Relaxed crystal structures

La2Ni2Au (Cmmm), relaxed in r2SCAN:
{"group": "Cmmm", "cell": {"a": 3.956, "b": 13.969, "c": 3.876}, "sites": [["La", "4i", 0, 0.1307, 0], ["Ni", "4j", 0, 0.3022, 0.5], ["Au", "2c", 0.5, 0, 0.5]]}

Er2Ni2In (Cmmm), relaxed in r2SCAN:
{"group": "Cmmm", "cell": {"a": 3.86, "b": 14.098, "c": 3.596}, "sites": [["Er", "4i", 0, 0.139, 0], ["Ni", "4j", 0, 0.3005, 0.5], ["In", "2c", 0.5, 0, 0.5]]}

Er2Ni2Au (Cmmm), no spin, relaxed in r2SCAN:
{"group": "Cmmm", "cell": {"a": 3.771, "b": 13.541, "c": 3.586}, "sites": [["Er", "4i", 0, 0.1307, 0], ["Ni", "4j", 0, 0.3017, 0.5], ["Au", "2c", 0.5, 0, 0.5]]}

Pr2Ni2Tl (Cmmm), relaxed in r2SCAN:
{"group": "Cmmm", "cell": {"a": 4.001, "b": 14.75, "c": 3.847}, "sites": [["Pr", "4i", 0, 0.1372, 0], ["Ni", "4j", 0, 0.2953, 0.5], ["Tl", "2c", 0.5, 0, 0.5]]}

Sc2Ni2Tl (Cmmm), relaxed in r2SCAN:
{"group": "Cmmm", "cell": {"a": 3.76, "b": 13.835, "c": 3.375}, "sites": [["Sc", "4i", 0, 0.1414, 0], ["Ni", "4j", 0, 0.303, 0.5], ["Tl", "2c", 0.5, 0, 0.5]]}

Pr2Ni2Ag (Cmmm), relaxed in r2SCAN:
{"group": "Cmmm", "cell": {"a": 3.943, "b": 14.023, "c": 3.865}, "sites": [["Pr", "4i", 0, 0.133, 0], ["Ni", "4j", 0, 0.2988, 0.5], ["Ag", "2c", 0.5, 0, 0.5]]}

Hf2Ni2Hg (Cmmm), relaxed in r2SCAN:
{"group": "Cmmm", "cell": {"a": 3.952, "b": 13.327, "c": 3.199}, "sites": [["Hf", "4i", 0, 0.1443, 0], ["Ni", "4j", 0, 0.3043, 0.5], ["Hg", "2c", 0.5, 0, 0.5]]}

La2Ni2Cd (Cmmm), relaxed in r2SCAN:
{"group": "Cmmm", "cell": {"a": 4.005, "b": 14.815, "c": 3.876}, "sites": [["La", "4i", 0, 0.1372, 0], ["Ni", "4j", 0, 0.2976, 0.5], ["Cd", "2c", 0.5, 0, 0.5]]}

Pr2Ni2Cd (Cmmm), relaxed in r2SCAN:
{"group": "Cmmm", "cell": {"a": 3.969, "b": 14.595, "c": 3.859}, "sites": [["Pr", "4i", 0, 0.1362, 0], ["Ni", "4j", 0, 0.2961, 0.5], ["Cd", "2c", 0.5, 0, 0.5]]}

Sm2Ni2In (Cmmm), relaxed in r2SCAN:
{"group": "Cmmm", "cell": {"a": 3.93, "b": 14.363, "c": 3.762}, "sites": [["Sm", "4i", 0, 0.1367, 0], ["Ni", "4j", 0, 0.2987, 0.5], ["In", "2c", 0.5, 0, 0.5]]}

Tb2Ni2Cd (Cmmm), relaxed in r2SCAN:
{"group": "Cmmm", "cell": {"a": 3.896, "b": 14.199, "c": 3.651}, "sites": [["Tb", "4i", 0, 0.1378, 0], ["Ni", "4j", 0, 0.2991, 0.5], ["Cd", "2c", 0.5, 0, 0.5]]}

Dy2Ni2Hg (Cmmm), relaxed in r2SCAN:
{"group": "Cmmm", "cell": {"a": 3.863, "b": 13.938, "c": 3.652}, "sites": [["Dy", "4i", 0, 0.1359, 0], ["Ni", "4j", 0, 0.2998, 0.5], ["Hg", "2c", 0.5, 0, 0.5]]}

Dy2Ni2Zn (Cmmm), relaxed in r2SCAN:
{"group": "Cmmm", "cell": {"a": 3.815, "b": 13.4, "c": 3.656}, "sites": [["Dy", "4i", 0, 0.1318, 0], ["Ni", "4j", 0, 0.304, 0.5], ["Zn", "2c", 0.5, 0, 0.5]]}

Ho2Ni2Pb (Cmmm), relaxed in r2SCAN:
{"group": "Cmmm", "cell": {"a": 3.958, "b": 14.086, "c": 3.642}, "sites": [["Ho", "4i", 0, 0.1406, 0], ["Ni", "4j", 0, 0.2988, 0.5], ["Pb", "2c", 0.5, 0, 0.5]]}
